Relaxed crystal structures

LaNb7O12 (P21/c), relaxed in r2SCAN:
{"group": "P2_1/c", "cell": {"a": 10.797, "b": 9.226, "c": 10.341, "beta": 104.35}, "sites": [["La", "4e", 0.3335, 0.017, 0.0508], ["Nb", "4e", -0.0001, 0.1146, 0.8398], ["Nb", "4e", 0.1489, 0.6273, 0.9613], ["Nb", "4e", 0.1553, 0.1254, 0.6176], ["Nb", "4e", 0.2799, 0.1159, 0.4075], ["Nb", "4e", 0.2824, 0.6235, 0.2324], ["Nb", "4e", 0.4118, 0.6343, 0.0319], ["Nb", "4e", 0.419, 0.1192, 0.6846], ["O", "2a", 0, 0, 0], ["O", "2c", 0, 0, 0.5], ["O", "4e", 0.0043, 0.2323, 0.6839], ["O", "4e", 0.1363, 0.741, 0.621], ["O", "4e", 0.1388, 0.5056, 0.7839], ["O", "4e", 0.1508, 0.0089, 0.7937], ["O", "4e", 0.1508, 0.236, 0.9541], ["O", "4e", 0.2809, 0.7291, 0.4208], ["O", "4e", 0.2912, 0.2313, 0.2206], ["O", "4e", 0.4139, 0.7304, 0.6873], ["O", "4e", 0.4238, 0.2491, 0.0186], ["O", "4e", 0.4292, 0.502, 0.3562], ["O", "4e", 0.4309, 0.5007, 0.8621]]}

CsLaNb2O7 (Pmc21), relaxed in r2SCAN:
{"group": "Pmc2_1", "cell": {"a": 11.35, "b": 5.507, "c": 5.501}, "sites": [["La", "2a", 0, 0.7419, 0.275], ["Cs", "2b", 0.5, 0.7404, 0.2626], ["Nb", "4c", 0.2024, 0.2482, 0.2563], ["O", "2a", 0, 0.3103, 0.2395], ["O", "4c", 0.3567, 0.2076, 0.2595], ["O", "4c", 0.1857, 0.5322, 0.4663], ["O", "4c", 0.1494, 0.0206, 0.5192]]}

K3LiNb4O12 (P4mm), relaxed in r2SCAN:
{"group": "P4mm", "cell": {"a": 7.93, "c": 4.111}, "sites": [["Li", "1a", 0, 0, 0.6897], ["K", "1b", 0.5, 0.5, 0.0187], ["K", "2c", 0.5, 0, 0.0206], ["Nb", "4d", 0.2499, 0.2499, 0.5009], ["O", "4d", 0.2522, 0.2522, 0.0575], ["O", "4e", 0.2431, 0, 0.561], ["O", "4f", 0.2468, 0.5, 0.5493]]}

KNbO3 (Amm2), relaxed in r2SCAN:
{"group": "Amm2", "cell": {"a": 3.966, "b": 5.716, "c": 5.742}, "sites": [["K", "2a", 0, 0, 0.0138], ["Nb", "2b", 0.5, 0, 0.4992], ["O", "2a", 0, 0, 0.5364], ["O", "4e", 0.5, 0.2463, 0.2841]]}

K6TaNb5O18 (Pmm2), relaxed in r2SCAN:
{"group": "Pmm2", "cell": {"a": 16.878, "b": 5.626, "c": 4.084}, "sites": [["K", "1b", 0, 0.5, 0.018], ["K", "2e", 0.1667, 0, 0.017], ["K", "2f", 0.3333, 0.5, 0.0161], ["K", "1c", 0.5, 0, 0.0162], ["Ta", "1a", 0, 0, 0.507], ["Nb", "2f", 0.1666, 0.5, 0.4994], ["Nb", "2e", 0.3333, 0, 0.4996], ["Nb", "1d", 0.5, 0.5, 0.4995], ["O", "1a", 0, 0, 0.0437], ["O", "2f", 0.1666, 0.5, 0.0465], ["O", "2e", 0.3333, 0, 0.0466], ["O", "1d", 0.5, 0.5, 0.0466], ["O", "4i", 0.0832, 0.2497, 0.5402], ["O", "4i", 0.2499, 0.2501, 0.5409], ["O", "4i", 0.4166, 0.25, 0.541]]}

K6TaNb5O18 (Pm), relaxed in r2SCAN:
{"group": "Pm", "cell": {"a": 5.686, "b": 17.021, "c": 4.017, "beta": 89.82}, "sites": [["K", "1a", 0.484, 0, -0.016], ["K", "2c", -0.0181, 0.1666, -0.0174], ["K", "2c", 0.4821, 0.3331, -0.0187], ["K", "1b", -0.0177, 0.5, -0.0184], ["Ta", "1a", -0.0267, 0, 0.4814], ["Nb", "2c", 0.4713, 0.1661, 0.4682], ["Nb", "2c", -0.0297, 0.333, 0.4694], ["Nb", "1b", 0.4702, 0.5, 0.4694], ["O", "1a", -0.0044, 0, -0.0039], ["O", "2c", 0.4957, 0.1663, -0.0006], ["O", "2c", -0.0028, 0.3331, -0.0003], ["O", "1b", 0.4975, 0.5, -0.0003], ["O", "2c", 0.2459, 0.0832, 0.4954], ["O", "2c", 0.7469, 0.0829, 0.4958], ["O", "2c", 0.2487, 0.249, 0.4967], ["O", "2c", 0.7477, 0.2503, 0.4964], ["O", "2c", 0.249, 0.4171, 0.4966], ["O", "2c", 0.7492, 0.416, 0.4967]]}

CsK2Nb3O9 (P4mm), relaxed in r2SCAN:
{"group": "P4mm", "cell": {"a": 3.892, "c": 15.086}, "sites": [["Cs", "1a", 0, 0, 0.168], ["K", "1a", 0, 0, 0.5117], ["K", "1a", 0, 0, 0.8158], ["Nb", "1b", 0.5, 0.5, 0.3601], ["Nb", "1b", 0.5, 0.5, 0.6635], ["Nb", "1b", 0.5, 0.5, 0.967], ["O", "1b", 0.5, 0.5, 0.2416], ["O", "1b", 0.5, 0.5, 0.5456], ["O", "1b", 0.5, 0.5, 0.8491], ["O", "2c", 0.5, 0, -0.0052], ["O", "2c", 0.5, 0, 0.3856], ["O", "2c", 0.5, 0, 0.6889]]}

K3Nb2O6F (I4/mmm), relaxed in r2SCAN:
{"group": "I4/mmm", "cell": {"a": 3.956, "c": 22.224}, "sites": [["K", "2b", 0, 0, 0.5], ["K", "4e", 0, 0, 0.3083], ["Nb", "4e", 0, 0, 0.1028], ["O", "8g", 0, 0.5, 0.0926], ["O", "4e", 0, 0, 0.1845], ["F", "2a", 0, 0, 0]]}
